Relaxed structures from a DFT study of randomly placed Ru vacancies in RuAl (Pm-3m); 6.1 per 100 lattice sites, or 12% of the Ru sites

They can include metastable forms, forms that only their symmetry keeps from distorting, and reference structures, such as a clean host or a free molecule. Many lattices were held, and may come from another functional. Learned potentials proposed many of the starting structures, and made any amorphous part.

A periodic cell (106 Al and 93 Ru atoms), relaxed in PBEsol with the lattice free:
199
Lattice="0.0028 -11.8701 5.9348 2.9692 -5.9408 -11.8796 14.8229 2.9639 2.9673" pbc="T T T"
Al 4.425 -7.44 -10.392
Ru 2.981 -11.833 -8.918
Ru 2.967 -8.907 -8.884
Ru 5.91 -8.907 -8.926
Ru 2.954 -5.965 -8.935
Ru 8.889 -5.953 -8.902
Ru 5.936 -5.919 -8.893
Ru 11.889 -5.934 -8.913
Al 16.315 -4.448 -7.483
Al 4.458 -13.408 -7.402
Al 4.469 -10.406 -7.418
Al 7.404 -10.381 -7.445
Al 10.386 -10.384 -7.427
Al 4.481 -7.394 -7.411
Al 7.4 -7.427 -7.416
Al 10.374 -7.421 -7.43
Al 13.348 -7.44 -7.413
Al 4.425 -4.457 -7.445
Al 7.422 -4.455 -7.423
Al 10.381 -4.463 -7.436
Al 13.35 -4.435 -7.442
Ru 2.982 -11.91 -5.959
Ru 8.892 -11.908 -5.985
Ru 14.85 -5.919 -5.978
Ru 2.95 -14.873 -5.947
Ru 5.954 -11.883 -5.926
Ru 11.851 -11.87 -5.938
Ru 2.992 -8.874 -5.942
Ru 5.934 -8.925 -5.935
Ru 8.883 -8.91 -5.935
Ru 11.863 -8.918 -5.945
Ru 14.841 -8.919 -5.937
Ru 2.986 -5.917 -5.935
Ru 8.88 -5.909 -5.925
Ru 11.867 -5.938 -5.948
Ru 2.98 -2.966 -5.946
Ru 8.875 -2.959 -5.944
Ru 11.867 -2.977 -5.946
Ru 14.815 -2.981 -5.927
Al 4.485 -16.31 -4.453
Al 7.385 -16.328 -4.479
Al 4.466 -13.377 -4.475
Al 7.39 -13.375 -4.477
Al 13.355 -13.4 -4.461
Al 10.389 -13.339 -4.46
Al 4.438 -10.405 -4.45
Al 13.347 -10.385 -4.464
Al 16.329 -10.394 -4.483
Al 4.498 -7.4 -4.469
Al 7.382 -7.409 -4.485
Al 10.39 -7.433 -4.469
Al 13.348 -7.415 -4.461
Al 13.338 -4.476 -4.454
Al 4.449 -4.431 -4.453
Al 10.383 -1.493 -4.461
Al 13.332 -1.469 -4.469
Al 16.329 -1.481 -4.477
Al 7.451 -10.422 -4.437
Al 10.35 -10.419 -4.448
Al 16.298 -7.426 -4.437
Al 1.495 -4.45 -4.444
Al 16.309 -4.453 -4.447
Al 7.486 -4.397 -4.397
Al 10.365 -4.438 -4.438
Ru 2.994 -14.838 -2.994
Ru 8.87 -14.837 -2.996
Ru 11.848 -14.832 -2.975
Ru 5.932 -11.91 -2.984
Ru 11.888 -11.891 -2.979
Ru 14.843 -11.879 -2.991
Ru 2.967 -8.884 -2.965
Ru 5.948 -8.913 -2.992
Ru 8.898 -8.903 -2.977
Ru 11.848 -8.932 -2.975
Ru 14.821 -8.902 -2.973
Ru 2.982 -5.95 -2.972
Ru 8.899 -5.973 -2.974
Ru 5.953 -5.882 -2.998
Ru 11.838 -5.926 -2.968
Ru 14.825 -5.944 -2.963
Ru 5.951 -2.956 -2.987
Ru 11.854 -2.953 -2.971
Ru 14.822 -2.97 -2.976
Ru 5.952 -14.853 -2.936
Ru 2.94 -11.863 -2.942
Ru 2.964 -2.989 -2.947
Al 4.48 -13.373 -1.478
Al 13.358 -13.37 -1.493
Al 16.281 -13.384 -1.482
Al 7.401 -13.342 -1.48
Al 10.356 -13.341 -1.511
Al 4.442 -10.374 -1.511
Al 7.441 -10.429 -1.532
Al 10.35 -10.411 -1.497
Al 13.337 -10.404 -1.481
Al 16.317 -10.392 -1.487
Al 1.5 -7.402 -1.502
Al 4.481 -7.412 -1.529
Al 7.405 -7.423 -1.485
Al 10.38 -7.45 -1.46
Al 13.325 -7.417 -1.492
Al 16.329 -7.42 -1.505
Al 4.433 -4.482 -1.469
Al 13.365 -4.454 -1.474
Al 16.285 -4.454 -1.481
Al 7.426 -4.446 -1.495
Al 10.354 -4.439 -1.513
Al 1.496 -1.492 -1.491
Al 4.426 -1.459 -1.489
Al 7.4 -1.489 -1.458
Al 10.399 -1.472 -1.468
Al 13.339 -1.486 -1.468
Al 1.489 -10.401 -1.436
Al 1.489 -4.454 -1.439
Ru 2.989 -11.894 -0.014
Ru 8.87 -11.912 0.026
Ru 11.831 -11.877 -0.018
Ru 14.827 -11.879 -0.006
Ru 5.923 -11.809 0.006
Ru 8.862 -8.951 0.014
Ru 5.903 -8.898 -0.01
Ru 11.871 -8.923 0.018
Ru 14.83 -8.902 -0.022
Ru 5.9 -5.968 0.022
Ru 14.837 -5.972 0.033
Ru 8.9 -5.919 -0.018
Ru 11.861 -5.934 -0.007
Ru 2.958 -2.966 0.001
Ru 5.909 -2.999 -0.009
Ru 8.894 -2.957 -0.026
Ru 11.853 -2.978 -0.013
Ru 14.844 -2.938 0.016
Ru 2.937 -0.01 0.007
Ru 5.918 0.042 -0.033
Ru 8.893 -0.011 -0.023
Ru 11.885 0.022 0.036
Ru 14.834 0.023 -0.023
Al 7.368 -13.394 1.424
Al 1.445 -10.396 1.442
Al 1.512 -4.468 1.447
Al 4.438 -13.362 1.48
Al 1.498 -13.327 1.486
Al 7.414 -10.396 1.544
Al 10.351 -10.422 1.481
Al 13.354 -10.396 1.484
Al 16.297 -10.401 1.47
Al 4.451 -10.343 1.482
Al 1.448 -7.46 1.544
Al 4.492 -7.468 1.522
Al 13.359 -7.462 1.506
Al 7.405 -7.433 1.487
Al 10.376 -7.407 1.458
Al 4.406 -4.478 1.475
Al 7.413 -4.453 1.469
Al 10.39 -4.462 1.5
Al 13.339 -4.44 1.459
Al 4.46 -1.474 1.486
Al 7.391 -1.474 1.467
Al 10.378 -1.498 1.464
Al 13.385 -1.477 1.492
Al 7.419 1.46 1.486
Al 10.389 1.525 1.479
Al 13.337 1.489 1.54
Ru 5.948 -11.914 2.95
Ru 2.951 -11.786 2.947
Ru 2.968 -8.896 2.932
Ru 11.851 -11.879 2.964
Ru 14.839 -11.867 2.966
Ru 8.897 -8.903 2.965
Ru 11.829 -8.925 2.954
Ru 2.969 -6.008 2.977
Ru 11.915 -5.958 2.978
Ru 5.923 -5.923 2.961
Ru 8.878 -5.946 2.96
Ru 14.867 -5.921 2.973
Ru 5.931 -2.963 2.954
Ru 8.892 -2.964 2.965
Ru 14.862 -3.011 2.991
Ru 11.886 -2.95 2.965
Ru 11.852 -0.01 2.962
Al 7.407 -10.389 4.392
Al 13.356 -10.371 4.42
Al 7.407 -7.435 4.432
Al 13.406 -7.443 4.432
Al 10.389 -4.455 4.424
Al 13.363 -1.475 4.434
Al 10.372 -10.423 4.45
Al 1.514 -10.323 4.459
Al 4.437 -10.348 4.463
Al 4.43 -7.486 4.473
Al 10.372 -7.4 4.45
Al 13.342 -4.461 4.486
Ru 0.019 -11.838 5.922
Ru 8.892 -8.926 5.905
Ru 11.889 -8.891 5.894
Ru 11.854 -5.955 5.942
Ru 5.937 -8.899 5.957
Ru 14.818 -8.919 5.978
Al 13.32 -7.426 7.413

A periodic cell (106 Al and 93 Ru atoms), relaxed in PBEsol with the lattice free:
199
Lattice="-2.9672 5.9361 -11.8613 2.969 -11.8816 -5.9358 -14.8236 -2.9643 -0.0013" pbc="T T T"
Al -13.361 -7.438 -16.318
Al -10.342 -7.42 -16.313
Al -7.439 -7.433 -16.309
Al -4.441 -7.44 -16.344
Al -7.405 -4.454 -16.342
Al -4.45 -4.465 -16.322
Al -1.452 -4.481 -16.295
Ru -5.945 -5.927 -14.857
Ru -2.967 -2.985 -14.854
Ru -11.852 -8.897 -14.821
Ru -11.861 -5.988 -14.809
Ru -14.802 -5.916 -14.832
Ru -8.899 -5.899 -14.84
Ru -2.983 -5.941 -14.833
Ru -14.825 -2.968 -14.832
Ru -8.864 -2.968 -14.845
Al -13.33 -10.354 -13.354
Al -10.36 -7.461 -13.353
Al -7.421 -7.421 -13.383
Al -1.475 -7.422 -13.37
Al -1.467 -4.463 -13.384
Al -13.335 -4.446 -13.361
Al -10.385 -4.446 -13.37
Al -4.472 -4.442 -13.367
Al -16.3 -1.465 -13.364
Al -10.396 -1.455 -13.378
Al -7.378 -1.512 -13.4
Al -4.459 -1.518 -13.365
Al -13.324 -1.449 -13.37
Al -7.428 1.483 -13.357
Al -10.373 -10.34 -13.345
Al -13.35 -7.47 -13.349
Al -4.448 -7.429 -13.337
Al -7.389 -4.448 -13.341
Al -1.483 -1.495 -13.32
Al -4.445 1.493 -13.337
Ru -8.882 -8.911 -11.855
Ru -5.946 -8.906 -11.888
Ru -2.968 -8.922 -11.864
Ru 0.022 -8.878 -11.891
Ru -14.808 -5.979 -11.878
Ru -8.905 -5.977 -11.887
Ru -11.858 -5.909 -11.887
Ru -5.926 -5.921 -11.881
Ru -2.944 -5.942 -11.885
Ru -0.007 -5.946 -11.858
Ru -11.859 -2.963 -11.873
Ru -2.984 -2.981 -11.882
Ru -14.797 -2.92 -11.9
Ru -8.906 -2.922 -11.932
Ru -14.835 0.011 -11.852
Ru -8.881 0 -11.859
Ru -5.946 -0.024 -11.897
Ru -2.971 -0.006 -11.863
Ru -8.92 2.94 -11.869
Ru -11.866 2.975 -11.872
Ru -5.92 2.964 -11.866
Ru -2.95 2.981 -11.851
Ru -5.924 -2.976 -11.838
Ru -14.811 2.949 -11.838
Al -13.325 -10.395 -10.391
Al -10.372 -10.41 -10.381
Al -7.391 -10.403 -10.378
Al -4.475 -10.388 -10.389
Al -13.302 -7.434 -10.401
Al -10.41 -7.432 -10.415
Al -7.378 -7.412 -10.372
Al -4.469 -7.421 -10.393
Al -1.487 -7.444 -10.382
Al -13.365 -4.45 -10.392
Al -7.447 -4.466 -10.401
Al -4.423 -4.484 -10.37
Al -10.342 -4.446 -10.397
Al -1.508 -4.448 -10.363
Al -16.297 -1.493 -10.371
Al -13.333 -1.457 -10.388
Al -10.383 -1.48 -10.4
Al -7.419 -1.494 -10.364
Al -4.445 -1.478 -10.374
Al -1.469 -1.495 -10.405
Al -13.287 1.503 -10.37
Al -10.428 1.501 -10.386
Al -7.388 1.488 -10.376
Al -4.466 1.466 -10.387
Al -4.442 4.469 -10.376
Al -16.335 1.522 -10.35
Ru -11.868 -11.872 -8.917
Ru -5.911 -8.957 -8.874
Ru -11.836 -8.924 -8.901
Ru -8.895 -8.922 -8.927
Ru -2.976 -8.947 -8.911
Ru -0.04 -8.93 -8.879
Ru -2.97 -5.974 -8.874
Ru -14.815 -5.94 -8.904
Ru -11.854 -5.939 -8.931
Ru -8.898 -5.944 -8.908
Ru -5.931 -5.922 -8.87
Ru 0.018 -5.947 -8.922
Ru -14.826 -2.972 -8.895
Ru -11.855 -2.952 -8.929
Ru -8.886 -2.974 -8.876
Ru -5.936 -2.99 -8.894
Ru -2.973 -2.964 -8.873
Ru -11.857 0.009 -8.9
Ru -8.926 0.017 -8.929
Ru -5.93 -0.024 -8.866
Ru -2.961 -0.018 -8.894
Ru -14.81 0.054 -8.899
Ru -8.891 2.972 -8.91
Ru -5.908 2.98 -8.894
Ru -2.968 2.951 -8.895
Al -10.339 -13.337 -7.422
Al -10.368 -10.413 -7.424
Al -7.399 -10.374 -7.404
Al -1.512 -10.409 -7.424
Al 1.485 -10.398 -7.427
Al -4.42 -10.335 -7.352
Al -4.43 -7.46 -7.394
Al -13.333 -7.438 -7.427
Al -10.367 -7.409 -7.409
Al -7.428 -7.431 -7.422
Al -1.498 -7.433 -7.394
Al 1.486 -7.425 -7.409
Al -10.379 -4.465 -7.417
Al -7.425 -4.451 -7.39
Al -1.476 -4.481 -7.423
Al -13.323 -4.441 -7.431
Al -4.451 -4.446 -7.4
Al -13.34 -1.485 -7.423
Al -10.374 -1.484 -7.408
Al -7.42 -1.496 -7.408
Al -4.473 -1.515 -7.39
Al -1.471 -1.484 -7.409
Al -10.367 1.493 -7.419
Al -7.43 1.484 -7.417
Al -4.443 1.482 -7.399
Al -1.472 1.483 -7.409
Ru -5.923 -11.871 -5.986
Ru -2.973 -11.861 -5.963
Ru -11.842 -11.891 -5.937
Ru -8.877 -11.861 -5.947
Ru 0.004 -11.87 -5.945
Ru -11.834 -8.89 -5.9
Ru -8.905 -8.912 -5.945
Ru -5.935 -8.869 -5.873
Ru -0.014 -8.918 -5.922
Ru -5.938 -5.953 -5.931
Ru -11.865 -5.941 -5.933
Ru -8.881 -5.942 -5.867
Ru -2.996 -5.945 -5.894
Ru 0.003 -5.948 -5.942
Ru -14.801 -2.968 -5.926
Ru -11.864 -2.975 -5.915
Ru -8.921 -2.978 -5.926
Ru -2.95 -2.98 -5.932
Ru 0.031 -2.967 -5.935
Ru -14.806 -0.006 -5.925
Ru -11.853 0.036 -5.931
Ru -8.881 -0.024 -5.888
Ru -5.951 0 -5.893
Ru -2.986 -0.036 -5.922
Al -1.47 -7.418 -4.453
Al 1.482 -7.424 -4.47
Al -1.458 -4.453 -4.453
Al -4.514 -4.445 -4.459
Al -7.397 -1.534 -4.474
Al -4.485 -1.491 -4.455
Al -4.426 1.479 -4.455
Al -1.499 1.482 -4.458
Al -10.346 -10.392 -4.449
Al -7.441 -10.385 -4.449
Al -13.337 -7.417 -4.44
Al -10.375 -7.419 -4.406
Al -7.443 -7.445 -4.377
Al -4.481 -7.376 -4.387
Al -13.32 -4.459 -4.433
Al -10.409 -4.462 -4.426
Al -7.363 -4.444 -4.448
Al -10.385 -1.48 -4.443
Al -1.47 -1.487 -4.446
Al -13.302 -1.448 -4.433
Ru -2.955 -5.944 -2.976
Ru 0.007 -5.942 -2.96
Ru -14.775 -2.956 -2.977
Ru -8.889 -2.974 -2.961
Ru -3.022 -2.972 -2.992
Ru 0.008 -2.967 -2.964
Ru -11.843 -2.94 -2.962
Ru -5.948 -2.943 -2.974
Ru -2.958 -0.015 -2.971
Ru -8.898 -5.933 -2.928
Al -10.404 -4.472 -1.478
Al -7.403 -4.491 -1.476
Al -13.313 -4.45 -1.497
Al -10.392 -1.485 -1.479
Al -7.411 -1.48 -1.489
Al -4.452 -1.479 -1.478
Al -1.485 -1.495 -1.492
Ru -14.819 -2.965 -0.02

A periodic cell (106 Al and 93 Ru atoms), relaxed in PBEsol with the lattice free:
199
Lattice="0.0031 -5.9398 11.8632 -8.9122 8.9036 5.9262 -11.8757 -8.8969 -2.9625" pbc="T T T"
Al -13.39 -7.379 -1.494
Al -10.367 -7.419 -1.474
Ru -11.875 -8.912 -0.009
Ru -14.858 -5.941 0.004
Ru -11.906 -5.941 -0.013
Ru -8.889 -5.94 -0.026
Ru -8.888 -2.956 -0.003
Ru -5.952 -2.969 -0.005
Al -4.403 1.532 1.429
Al -13.359 -7.437 1.466
Al -10.387 -7.391 1.489
Al -10.392 -4.463 1.464
Al -16.342 -4.44 1.476
Al -13.352 -4.43 1.485
Al -7.425 -4.429 1.494
Al -4.436 -4.43 1.499
Al -13.371 -1.502 1.463
Al -10.408 -1.469 1.482
Al -7.422 -1.452 1.471
Al -4.456 -1.469 1.47
Al -1.48 -1.504 1.5
Ru -14.845 -5.944 2.945
Ru -5.912 2.944 2.937
Ru -11.877 -8.896 2.954
Ru -8.898 -8.901 2.972
Ru -11.887 -5.929 2.967
Ru -8.88 -5.905 2.987
Ru -5.919 -5.904 2.962
Ru -17.812 -2.978 2.964
Ru -14.867 -2.951 2.972
Ru -11.885 -2.965 2.968
Ru -8.899 -2.936 2.96
Ru -14.85 -0.016 2.972
Ru -11.922 0.041 2.952
Ru -8.916 -0.003 2.966
Ru -8.913 2.946 2.958
Al -13.361 -10.384 4.423
Al -13.369 -7.43 4.44
Al -10.39 -7.424 4.434
Al -13.376 -4.444 4.443
Al -10.395 -4.433 4.44
Al -7.39 -4.444 4.433
Al -19.284 -1.465 4.42
Al -7.436 -1.475 4.433
Al -4.444 -1.495 4.437
Al -16.322 1.51 4.4
Al -7.416 1.484 4.42
Al -4.465 1.478 4.432
Al -7.435 4.44 4.435
Al -10.369 -10.389 4.462
Al -7.395 -7.371 4.469
Al -16.323 -4.46 4.453
Al -4.496 -4.495 4.478
Al -16.349 -1.481 4.458
Al -13.356 -1.483 4.468
Al -10.408 -1.476 4.456
Al -1.472 -1.505 4.453
Al -13.379 1.515 4.453
Al -10.414 1.49 4.451
Al -13.361 4.463 4.476
Al -10.394 4.455 4.47
Ru -14.842 -8.923 5.944
Ru -11.864 -8.897 5.939
Ru -8.851 -8.86 5.947
Ru -14.841 -5.94 5.93
Ru -11.878 -5.94 5.921
Ru -8.932 -5.931 5.932
Ru -17.815 -2.953 5.924
Ru -14.852 -2.968 5.942
Ru -11.89 -2.967 5.935
Ru -8.88 -2.987 5.912
Ru -5.934 -2.958 5.88
Ru -2.993 -2.994 5.877
Ru -17.815 0.004 5.938
Ru -14.874 0.033 5.902
Ru -11.881 0.003 5.939
Ru -8.903 0.011 5.917
Ru -5.935 -0.006 5.878
Ru -2.978 -0.012 5.865
Ru -5.943 2.946 5.924
Ru -14.844 2.999 5.942
Ru -11.887 2.985 5.947
Ru -8.912 2.963 5.936
Ru -8.902 5.962 5.922
Ru -11.869 -11.85 5.955
Ru -11.899 5.957 5.975
Al -13.382 -10.417 7.426
Al -10.349 -10.338 7.407
Al -16.341 -7.417 7.404
Al -13.357 -7.41 7.403
Al -10.387 -7.44 7.435
Al -7.359 -7.36 7.38
Al -4.459 -7.438 7.395
Al -16.341 -4.457 7.415
Al -13.36 -4.463 7.426
Al -7.4 -4.468 7.388
Al -4.476 -4.482 7.389
Al -10.399 -4.448 7.423
Al -19.306 -1.489 7.433
Al -16.308 -1.47 7.428
Al -13.391 -1.459 7.422
Al -10.377 -1.49 7.406
Al -7.433 -1.49 7.412
Al -4.441 -1.492 7.397
Al -16.342 1.491 7.416
Al -13.362 1.471 7.411
Al -10.399 1.494 7.419
Al -7.429 1.48 7.41
Al -4.444 1.471 7.398
Al -7.433 4.446 7.407
Al -10.417 4.471 7.429
Al -1.451 -4.479 7.454
Ru -11.897 -14.801 8.918
Ru -11.789 -11.879 8.87
Ru -8.866 -11.816 8.9
Ru -14.854 -8.903 8.886
Ru -11.911 -8.919 8.896
Ru -8.87 -5.956 8.872
Ru -5.94 -5.955 8.909
Ru -3.009 -5.966 8.9
Ru -17.834 -5.94 8.914
Ru -14.858 -5.929 8.891
Ru -11.861 -5.947 8.912
Ru -17.816 -2.969 8.892
Ru -14.839 -2.974 8.905
Ru -8.914 -2.977 8.892
Ru -5.926 -2.992 8.875
Ru -2.948 -2.993 8.87
Ru -11.879 -2.95 8.916
Ru -11.88 -0.018 8.925
Ru -8.915 -0.003 8.894
Ru -5.93 -0.014 8.885
Ru -11.917 2.961 8.933
Ru -8.925 2.98 8.891
Ru -5.94 2.953 8.889
Ru -8.907 5.948 8.894
Ru -14.837 0.033 8.955
Al -13.36 -10.424 10.349
Al -10.408 4.472 10.346
Al -10.379 -10.366 10.39
Al -7.422 -10.401 10.393
Al -16.322 -7.427 10.389
Al -13.389 -7.404 10.391
Al -10.356 -7.437 10.351
Al -7.42 -7.395 10.411
Al -4.47 -7.445 10.388
Al -19.313 -4.45 10.397
Al -13.355 -4.458 10.383
Al -10.397 -4.453 10.38
Al -7.431 -4.456 10.384
Al -16.326 -4.441 10.384
Al -4.411 -4.411 10.415
Al -1.497 -4.434 10.378
Al -16.343 -1.495 10.377
Al -13.358 -1.481 10.372
Al -10.38 -1.49 10.367
Al -7.423 -1.49 10.356
Al -4.441 -1.528 10.376
Al -10.404 1.461 10.378
Al -7.422 1.471 10.369
Al -7.421 4.437 10.385
Al -13.368 1.498 10.454
Ru -14.846 -8.936 11.835
Ru -11.862 -8.9 11.837
Ru -5.919 -0.02 11.848
Ru -11.882 -5.952 11.857
Ru -17.813 -5.944 11.864
Ru -14.849 -5.891 11.903
Ru -8.93 -5.917 11.868
Ru -5.899 -5.931 11.901
Ru -2.941 -5.94 11.894
Ru -17.809 -2.995 11.898
Ru -8.942 -2.953 11.862
Ru -5.957 -2.976 11.856
Ru -14.799 -2.936 11.89
Ru -14.83 -0.024 11.923
Ru -8.931 -0.008 11.87
Ru -8.928 2.94 11.858
Ru -11.845 2.977 11.874
Ru -8.915 5.906 11.87
Al -16.333 -7.428 13.337
Al -19.289 -4.51 13.327
Al -10.418 -4.432 13.327
Al -10.398 -1.493 13.345
Al -4.457 -1.497 13.318
Al -7.443 1.476 13.347
Al -7.418 -4.473 13.357
Al -16.325 -4.44 13.411
Al -13.368 -4.413 13.351
Al -16.349 -1.498 13.355
Al -13.362 -1.478 13.373
Al -7.423 -1.486 13.351
Al -10.418 1.459 13.35
Ru -11.914 -2.94 14.809
Ru -11.896 -0.023 14.815
Ru -8.92 -0.008 14.817
Ru -5.966 0.031 14.839
Al -10.377 1.495 16.291
Al -7.443 1.527 16.317
